Relaxed surfaces of PPd4Mg3 (P4/nmm)

Miller indices refer to the conventional cell with roughly a = 4.4 Å, c = 12.0 Å. A slab's termination, or an adsorbate's site, needn't be the most stable one. Unless it was free, the lattice is the bulk crystal's, which may come from another functional.

A (001) slab (6 Mg, 2 P and 8 Pd atoms), relaxed in r2SCAN:
16
Lattice="4.4448 0 0 0 4.4448 0 0 0 25.9121" pbc="T T F"
P 0 2.222 7.222
Pd 0 0 8.005
Pd 2.222 2.222 8.005
Mg 2.222 0 9.595
Mg 0 2.222 9.818
Pd 0 0 11.324
Pd 2.222 2.222 11.324
Mg 2.222 0 12.925
Mg 0 2.222 12.987
Pd 0 0 14.588
Pd 2.222 2.222 14.588
Mg 2.222 0 16.094
Mg 0 2.222 16.317
Pd 0 0 17.907
Pd 2.222 2.222 17.907
P 2.222 0 18.69
